Relaxed structures from a DFT study of SiHN(CH3)2 adsorbed on Si-terminated MnP-type RhSi(011) (axes b < a < c)

They can include metastable forms and reference structures, such as a clean host or a free molecule. Learned potentials proposed many of the starting structures, and made any amorphous part.

A slab (C2H7NRh48Si49), relaxed in rev-vdW-DF2 with the first 48 atoms held:
107
Lattice="13.2151 0 0 -5.5688 11.9845 0 0 0 25" pbc="T T F"
Si 12.645 1.027 6
Si 5.431 1.414 6
Si 7.949 4.023 6
Si 0.735 4.41 6
Si 3.253 7.019 6
Si 9.255 7.406 6
Si -1.443 10.016 6
Si 4.559 10.403 6
Rh 10.353 0.718 6.726
Rh 1.421 2.201 6.726
Rh 5.657 3.714 6.726
Rh 9.94 5.197 6.726
Rh 0.961 6.71 6.726
Rh 5.244 8.194 6.726
Rh -3.735 9.707 6.726
Rh 0.548 11.19 6.726
Rh 3.475 0.243 6.992
Rh 7.711 1.756 6.992
Rh -1.221 3.239 6.992
Rh 3.015 4.752 6.992
Rh 7.298 6.235 6.992
Rh -1.681 7.748 6.992
Rh 2.602 9.231 6.992
Rh 6.838 10.744 6.992
Si 3.701 2.543 7.718
Si 9.702 2.93 7.718
Si -0.995 5.539 7.718
Si 5.006 5.926 7.718
Si 7.524 8.535 7.718
Si 0.31 8.922 7.718
Si 2.828 11.531 7.718
Si -4.386 11.918 7.718
Si 0.161 2.173 8.795
Si 6.162 2.559 8.795
Si 8.68 5.169 8.795
Si 1.466 5.556 8.795
Si 3.984 8.165 8.795
Si -3.23 8.552 8.795
Si -0.712 11.161 8.795
Si 5.289 11.548 8.795
Rh 6.848 0.35 9.521
Rh 11.084 1.863 9.521
Rh 2.152 3.346 9.521
Rh 6.388 4.859 9.521
Rh -2.544 6.343 9.521
Rh 1.692 7.856 9.521
Rh 5.975 9.339 9.521
Rh -3.004 10.852 9.521
Rh 4.222 1.399 9.733
Rh 8.436 2.915 9.729
Rh -0.479 4.393 9.74
Rh 3.747 5.911 9.74
Rh 8.048 7.393 9.739
Rh -0.955 8.912 9.735
Rh 3.353 10.387 9.734
Rh 7.583 11.921 9.765
Si 9.104 0.723 10.472
Si 1.931 1.094 10.484
Si 4.433 3.703 10.494
Si 10.426 4.092 10.455
Si -0.272 6.709 10.475
Si 5.759 7.07 10.482
Si 8.246 9.696 10.504
Si 1.055 10.074 10.482
Si 11.673 0.766 11.623
Si 0.958 3.467 11.621
Si 5.611 0.47 11.67
Si 7.028 3.773 11.678
Si 9.446 6.445 11.668
Si 2.323 6.787 11.666
Si 4.754 9.424 11.653
Si -2.396 9.786 11.669
Rh 3.276 0.187 12.254
Rh 7.721 1.564 12.304
Rh -1.318 3.13 12.259
Rh 3.011 4.57 12.295
Rh 7.158 6.147 12.267
Rh -1.685 7.572 12.277
Rh 2.441 9.156 12.266
Rh 6.828 10.556 12.306
Rh 4.135 11.599 12.429
Rh 5.01 2.636 12.517
Rh 9.271 4.112 12.5
Rh 0.32 5.63 12.479
Rh 4.549 7.144 12.504
Rh 8.841 8.629 12.525
Rh -0.17 10.16 12.497
Rh 0.652 1.154 12.705
Si 5.254 4.938 13.045
Si -1.985 5.335 13.027
Si 0.546 7.941 13.031
Si 2.709 2.344 13.077
Si 6.537 8.321 13.062
Si -4.16 10.928 13.097
Si 1.833 11.329 13.05
Si 9.951 1.893 13.2
Si -0.682 2.223 14.309
H 5.576 11.572 14.843
N 10.8 1.681 14.95
H -0.223 2.976 15.529
H 10.273 3.678 15.47
C 10.744 0.325 15.554
H 9.701 0.067 15.796
C 10.255 2.673 15.915
H 9.212 2.414 16.153
H 11.346 0.308 16.478
H 10.857 2.67 16.836

A slab (C2H7NRh48Si49), relaxed in rev-vdW-DF2 with the first 48 atoms held:
107
Lattice="13.2151 0 0 -5.5688 11.9845 0 0 0 25" pbc="T T F"
Si 12.645 1.027 6
Si 5.431 1.414 6
Si 7.949 4.023 6
Si 0.735 4.41 6
Si 3.253 7.019 6
Si 9.255 7.406 6
Si -1.443 10.016 6
Si 4.559 10.403 6
Rh 10.353 0.718 6.726
Rh 1.421 2.201 6.726
Rh 5.657 3.714 6.726
Rh 9.94 5.197 6.726
Rh 0.961 6.71 6.726
Rh 5.244 8.194 6.726
Rh -3.735 9.707 6.726
Rh 0.548 11.19 6.726
Rh 3.475 0.243 6.992
Rh 7.711 1.756 6.992
Rh -1.221 3.239 6.992
Rh 3.015 4.752 6.992
Rh 7.298 6.235 6.992
Rh -1.681 7.748 6.992
Rh 2.602 9.231 6.992
Rh 6.838 10.744 6.992
Si 3.701 2.543 7.718
Si 9.702 2.93 7.718
Si -0.995 5.539 7.718
Si 5.006 5.926 7.718
Si 7.524 8.535 7.718
Si 0.31 8.922 7.718
Si 2.828 11.531 7.718
Si -4.386 11.918 7.718
Si 0.161 2.173 8.795
Si 6.162 2.559 8.795
Si 8.68 5.169 8.795
Si 1.466 5.556 8.795
Si 3.984 8.165 8.795
Si -3.23 8.552 8.795
Si -0.712 11.161 8.795
Si 5.289 11.548 8.795
Rh 6.848 0.35 9.521
Rh 11.084 1.863 9.521
Rh 2.152 3.346 9.521
Rh 6.388 4.859 9.521
Rh -2.544 6.343 9.521
Rh 1.692 7.856 9.521
Rh 5.975 9.339 9.521
Rh -3.004 10.852 9.521
Rh 4.224 1.395 9.737
Rh 8.449 2.927 9.744
Rh -0.476 4.379 9.713
Rh 3.745 5.918 9.733
Rh 8.05 7.388 9.736
Rh -0.951 8.916 9.723
Rh 3.35 10.38 9.735
Rh 7.569 11.906 9.732
Si -0.261 6.701 10.426
Si 9.127 0.707 10.486
Si 1.934 1.075 10.485
Si 4.425 3.707 10.479
Si 10.462 4.079 10.491
Si 5.752 7.075 10.481
Si 8.251 9.693 10.476
Si 1.073 10.059 10.473
Si 0.911 3.428 11.65
Si -2.395 9.809 11.632
Si 5.622 0.466 11.672
Si 11.703 0.776 11.668
Si 7.007 3.778 11.667
Si 9.463 6.397 11.681
Si 2.276 6.792 11.696
Si 4.727 9.439 11.669
Rh -1.389 3.131 12.249
Rh -1.731 7.604 12.191
Rh 3.323 0.164 12.28
Rh 7.714 1.57 12.272
Rh 2.994 4.576 12.254
Rh 7.141 6.15 12.257
Rh 2.425 9.136 12.281
Rh 6.841 10.548 12.259
Rh 0.265 5.598 12.384
Rh 0.72 1.15 12.504
Rh 5.007 2.641 12.5
Rh 9.235 4.148 12.491
Rh 4.53 7.149 12.502
Rh 8.847 8.615 12.496
Rh -0.168 10.139 12.455
Rh 4.142 11.614 12.499
Si 2.708 2.342 13.042
Si 5.234 4.944 13.032
Si 6.538 8.32 13.033
Si 1.831 11.307 13.045
Si 9.946 1.929 13.07
Si -4.151 10.925 13.052
Si 0.508 7.908 13.152
Si -1.972 5.234 13.305
Si -1.798 7.194 14.492
N 0.004 7.626 15.009
H 0.726 5.632 15.095
H -0.509 9.671 15.287
H -2.592 7.831 15.595
C 0.753 6.547 15.705
H 1.804 6.854 15.831
C 0.047 8.877 15.809
H 1.093 9.2 15.924
H 0.301 6.352 16.69
H -0.402 8.707 16.799

A slab (C2H7NRh48Si49), relaxed in rev-vdW-DF2 with the first 48 atoms held:
107
Lattice="13.2151 0 0 -5.5688 11.9845 0 0 0 25" pbc="T T F"
Si 12.645 1.027 6
Si 5.431 1.414 6
Si 7.949 4.023 6
Si 0.735 4.41 6
Si 3.253 7.019 6
Si 9.255 7.406 6
Si -1.443 10.016 6
Si 4.559 10.403 6
Rh 10.353 0.718 6.726
Rh 1.421 2.201 6.726
Rh 5.657 3.714 6.726
Rh 9.94 5.197 6.726
Rh 0.961 6.71 6.726
Rh 5.244 8.194 6.726
Rh -3.735 9.707 6.726
Rh 0.548 11.19 6.726
Rh 3.475 0.243 6.992
Rh 7.711 1.756 6.992
Rh -1.221 3.239 6.992
Rh 3.015 4.752 6.992
Rh 7.298 6.235 6.992
Rh -1.681 7.748 6.992
Rh 2.602 9.231 6.992
Rh 6.838 10.744 6.992
Si 3.701 2.543 7.718
Si 9.702 2.93 7.718
Si -0.995 5.539 7.718
Si 5.006 5.926 7.718
Si 7.524 8.535 7.718
Si 0.31 8.922 7.718
Si 2.828 11.531 7.718
Si -4.386 11.918 7.718
Si 0.161 2.173 8.795
Si 6.162 2.559 8.795
Si 8.68 5.169 8.795
Si 1.466 5.556 8.795
Si 3.984 8.165 8.795
Si -3.23 8.552 8.795
Si -0.712 11.161 8.795
Si 5.289 11.548 8.795
Rh 6.848 0.35 9.521
Rh 11.084 1.863 9.521
Rh 2.152 3.346 9.521
Rh 6.388 4.859 9.521
Rh -2.544 6.343 9.521
Rh 1.692 7.856 9.521
Rh 5.975 9.339 9.521
Rh -3.004 10.852 9.521
Rh 8.442 2.921 9.719
Rh -0.475 4.392 9.734
Rh 3.744 5.911 9.732
Rh 8.045 7.389 9.739
Rh 3.351 10.386 9.736
Rh 7.57 11.909 9.734
Rh 4.216 1.396 9.766
Rh -0.939 8.929 9.753
Si 9.134 0.71 10.486
Si 1.915 1.086 10.483
Si 4.441 3.7 10.5
Si 10.448 4.077 10.481
Si -0.267 6.704 10.484
Si 5.747 7.074 10.484
Si 8.248 9.699 10.476
Si 1.079 10.068 10.485
Si 5.669 0.477 11.581
Si 0.911 3.473 11.645
Si -2.406 9.783 11.649
Si 11.705 0.799 11.669
Si 6.987 3.785 11.67
Si 9.439 6.457 11.665
Si 2.315 6.804 11.665
Si 4.716 9.459 11.679
Rh 7.714 1.611 12.225
Rh -1.372 3.164 12.273
Rh 3.044 4.568 12.254
Rh 7.13 6.148 12.272
Rh -1.68 7.581 12.277
Rh 2.411 9.187 12.299
Rh 6.828 10.573 12.258
Rh 3.357 0.115 12.397
Rh 0.745 1.159 12.525
Rh 9.237 4.166 12.494
Rh 0.33 5.644 12.502
Rh 4.533 7.151 12.507
Rh 8.825 8.631 12.497
Rh -0.192 10.2 12.486
Rh 4.12 11.631 12.515
Rh 4.989 2.549 12.714
Si 9.933 1.946 13.037
Si -1.982 5.343 13.039
Si 0.539 7.968 13.041
Si 6.524 8.335 13.032
Si 2.661 2.395 13.07
Si 5.253 4.922 13.087
Si -4.174 10.918 13.078
Si 1.829 11.379 13.213
Si 4.92 0.55 14.154
N 1.038 11.874 14.894
H 7.473 1.824 15.013
H 0.194 9.96 15.289
H 4.286 0.626 15.525
C 7.302 0.957 15.663
C 0.787 10.724 15.808
H 8.269 0.58 16.031
H 1.747 10.282 16.118
H 6.675 1.254 16.519
H 0.238 11.073 16.695

A slab (C2H7NRh48Si49), relaxed in rev-vdW-DF2 with the first 48 atoms held:
107
Lattice="13.2151 0 0 -5.5688 11.9845 0 0 0 25" pbc="T T F"
Si 12.645 1.027 6
Si 5.431 1.414 6
Si 7.949 4.023 6
Si 0.735 4.41 6
Si 3.253 7.019 6
Si 9.255 7.406 6
Si -1.443 10.016 6
Si 4.559 10.403 6
Rh 10.353 0.718 6.726
Rh 1.421 2.201 6.726
Rh 5.657 3.714 6.726
Rh 9.94 5.197 6.726
Rh 0.961 6.71 6.726
Rh 5.244 8.194 6.726
Rh -3.735 9.707 6.726
Rh 0.548 11.19 6.726
Rh 3.475 0.243 6.992
Rh 7.711 1.756 6.992
Rh -1.221 3.239 6.992
Rh 3.015 4.752 6.992
Rh 7.298 6.235 6.992
Rh -1.681 7.748 6.992
Rh 2.602 9.231 6.992
Rh 6.838 10.744 6.992
Si 3.701 2.543 7.718
Si 9.702 2.93 7.718
Si -0.995 5.539 7.718
Si 5.006 5.926 7.718
Si 7.524 8.535 7.718
Si 0.31 8.922 7.718
Si 2.828 11.531 7.718
Si -4.386 11.918 7.718
Si 0.161 2.173 8.795
Si 6.162 2.559 8.795
Si 8.68 5.169 8.795
Si 1.466 5.556 8.795
Si 3.984 8.165 8.795
Si -3.23 8.552 8.795
Si -0.712 11.161 8.795
Si 5.289 11.548 8.795
Rh 6.848 0.35 9.521
Rh 11.084 1.863 9.521
Rh 2.152 3.346 9.521
Rh 6.388 4.859 9.521
Rh -2.544 6.343 9.521
Rh 1.692 7.856 9.521
Rh 5.975 9.339 9.521
Rh -3.004 10.852 9.521
Rh 4.227 1.392 9.72
Rh 8.444 2.919 9.737
Rh -0.478 4.387 9.742
Rh 3.746 5.915 9.738
Rh 8.046 7.389 9.732
Rh -0.951 8.909 9.732
Rh 3.353 10.391 9.742
Rh 7.572 11.916 9.772
Si 9.114 0.707 10.485
Si 1.956 1.081 10.452
Si 4.429 3.7 10.478
Si 10.449 4.078 10.496
Si -0.27 6.702 10.479
Si 5.753 7.078 10.469
Si 8.261 9.698 10.481
Si 1.052 10.071 10.481
Si 11.676 0.807 11.611
Si 5.606 0.456 11.657
Si 0.904 3.436 11.668
Si 7.003 3.778 11.665
Si 9.435 6.454 11.659
Si 2.303 6.777 11.66
Si 4.74 9.455 11.659
Si -2.396 9.779 11.656
Rh 3.299 0.155 12.233
Rh 7.704 1.57 12.269
Rh -1.386 3.15 12.307
Rh 2.994 4.554 12.258
Rh 7.132 6.152 12.253
Rh -1.693 7.576 12.268
Rh 2.438 9.156 12.266
Rh 6.786 10.578 12.398
Rh 0.66 1.103 12.538
Rh 5.002 2.629 12.498
Rh 9.229 4.162 12.51
Rh 0.31 5.63 12.494
Rh 4.53 7.147 12.482
Rh 8.826 8.644 12.482
Rh -0.168 10.152 12.504
Rh 4.151 11.634 12.53
Si 2.681 2.31 13.028
Si 5.225 4.934 13.033
Si -1.99 5.342 13.043
Si 0.54 7.938 13.037
Si 6.52 8.312 13.034
Si 1.831 11.326 13.041
Si 9.915 1.956 13.063
Si -4.026 10.886 13.259
Si 7.106 11.971 14.255
N -4.58 11.098 15.106
H 7.772 9.166 15.29
H 11.849 0.366 15.45
H 1.979 0.968 15.396
C 1.807 0.03 15.937
C 8.368 9.867 15.885
H -3.896 9.379 16.152
H -2.791 11.547 16.164
H 7.82 10.125 16.805
H 1.276 0.244 16.877
